Relaxed structures from a DFT study of a free-standing (101) film of 8 cation layers cut from polar orthorhombic (Pca21) ZrO2; polar axis c, with 1 H2O taken up on each face and 1 × (H⁺ taken off on the positive face and H⁺ added on the negative face) per 37 Å² cell

They can include metastable forms, forms that only their symmetry keeps from distorting, and reference structures, such as a clean host or a free molecule. Many lattices were held, and may come from another functional. Learned potentials proposed many of the starting structures, and made any amorphous part.

A film (4 H, 34 O and 16 Zr atoms), relaxed in r2SCAN+rVV10:
54
Lattice="5.0622 0 0 0 7.3253 0 0 0 30.4" pbc="T T F"
H 4.043 1.496 7.002
O 1.752 5.999 7.296
O 4.362 1.057 7.795
O 1.983 2.317 8.038
Zr 1.23 0.374 8.325
Zr 1.181 4.333 8.258
O 4.329 3.924 8.436
O 0.462 6.104 9.451
Zr 3.625 2.291 9.649
O 2.708 0.178 9.836
O 2.215 4.045 9.973
O 0.353 1.413 10.105
Zr 3.755 5.603 10.257
O 4.58 3.935 11.062
Zr 1.325 0.31 11.635
O 2.732 2.027 11.646
O 2.285 5.634 11.884
O 4.589 6.668 11.898
Zr 1.323 3.672 11.964
O 0.401 1.959 12.773
O 2.263 0.171 13.565
Zr 3.659 5.715 13.557
Zr 3.671 1.791 13.717
O 2.692 3.681 13.686
O 0.346 4.665 13.652
O 4.604 0.066 14.563
Zr 1.296 3.797 15.351
O 2.665 5.583 15.408
O 2.275 1.803 15.526
O 4.631 2.732 15.455
Zr 1.298 7.244 15.573
O 0.308 5.473 16.322
Zr 3.657 1.919 17.168
O 2.287 3.698 17.237
O 0.302 0.8 17.293
Zr 3.656 5.325 17.378
O 2.691 7.234 17.353
O 4.652 3.578 18.161
Zr 1.31 0.035 19.004
O 2.603 1.807 19.032
O 2.188 5.383 19.126
O 4.625 6.189 19.138
Zr 1.32 3.447 19.279
O 0.251 1.66 19.981
Zr 3.562 5.501 20.727
O 2.803 3.545 20.91
O 2.335 7.275 20.89
O 0.31 4.401 21
Zr 3.644 1.606 21.053
H 0.268 3.798 21.771
O 4.545 7.008 21.905
H 0.446 6.956 21.983
O 4.369 2.414 22.767
H 4.818 1.845 23.398

A film (4 H, 34 O and 16 Zr atoms), relaxed in r2SCAN+rVV10:
54
Lattice="5.0622 0 0 0 7.3253 0 0 0 30.8" pbc="T T F"
H 4.104 1.536 7.021
O 1.805 6.041 7.311
O 4.425 1.098 7.814
O 2.045 2.358 8.053
Zr 1.292 0.416 8.344
Zr 1.243 4.376 8.278
O 4.39 3.969 8.456
O 0.529 6.145 9.476
Zr 3.688 2.331 9.666
O 2.772 0.217 9.853
O 2.278 4.083 9.991
O 0.417 1.454 10.123
Zr 3.819 5.641 10.278
O 4.643 3.972 11.079
Zr 1.387 0.344 11.652
O 2.794 2.065 11.663
O 2.349 5.67 11.903
O 4.649 6.708 11.919
Zr 1.385 3.71 11.981
O 0.464 1.997 12.79
O 2.326 0.209 13.579
Zr 3.717 5.755 13.581
Zr 3.733 1.823 13.729
O 2.759 3.718 13.706
O 0.409 4.706 13.668
O 4.669 0.101 14.584
Zr 1.361 3.835 15.359
O 2.721 5.635 15.43
O 2.337 1.829 15.541
O 4.703 2.753 15.469
Zr 1.352 7.274 15.602
O 0.357 5.494 16.348
Zr 3.725 1.935 17.163
O 2.355 3.757 17.222
O 0.376 0.81 17.321
Zr 3.722 5.372 17.431
O 2.779 7.272 17.4
O 4.685 3.57 18.178
O 2.652 1.929 19.011
Zr 1.403 0.058 19.059
Zr 1.345 3.497 19.23
O 2.243 5.397 19.168
O 4.763 6.132 19.222
O 0.327 1.565 20.006
O 2.679 0.087 20.796
Zr 3.633 5.524 20.835
Zr 3.696 1.903 20.995
O 2.604 3.645 21.029
O 0.064 3.95 20.974
H 0.681 3.995 21.716
O 4.501 6.167 22.479
O 4.131 1.658 22.913
H 4.431 7.034 22.907
H 3.86 1.96 23.779

A film (4 H, 34 O and 16 Zr atoms), relaxed in r2SCAN+rVV10:
54
Lattice="5.0622 0 0 0 7.3253 0 0 0 30.4" pbc="T T F"
H 4.087 1.516 7.009
O 1.792 6.022 7.301
O 4.406 1.078 7.803
O 2.028 2.339 8.045
Zr 1.274 0.396 8.333
Zr 1.225 4.356 8.266
O 4.372 3.947 8.443
O 0.507 6.125 9.46
Zr 3.67 2.312 9.656
O 2.752 0.199 9.844
O 2.259 4.066 9.981
O 0.397 1.434 10.113
Zr 3.8 5.623 10.266
O 4.624 3.955 11.069
Zr 1.369 0.33 11.643
O 2.775 2.048 11.655
O 2.33 5.656 11.892
O 4.633 6.689 11.907
Zr 1.367 3.693 11.972
O 0.444 1.981 12.782
O 2.306 0.193 13.575
Zr 3.702 5.739 13.566
Zr 3.714 1.813 13.726
O 2.736 3.705 13.695
O 0.389 4.686 13.66
O 4.647 0.089 14.575
Zr 1.338 3.82 15.359
O 2.708 5.608 15.418
O 2.318 1.827 15.533
O 4.674 2.755 15.466
Zr 1.342 7.27 15.586
O 0.352 5.497 16.33
Zr 3.699 1.945 17.18
O 2.331 3.718 17.245
O 0.35 0.835 17.31
Zr 3.699 5.35 17.383
O 2.735 7.263 17.365
O 4.694 3.603 18.175
Zr 1.354 0.063 19.023
O 2.657 1.834 19.057
O 2.229 5.408 19.125
O 4.672 6.214 19.132
Zr 1.368 3.471 19.288
O 0.307 1.696 20.024
Zr 3.605 5.531 20.72
O 2.838 3.582 20.935
O 2.38 7.293 20.893
O 0.355 4.425 21.005
Zr 3.689 1.625 21.081
H 0.359 3.818 21.766
O 4.59 7.01 21.884
H 0.481 6.983 22.037
O 4.327 2.326 22.853
H 3.872 2.976 23.391
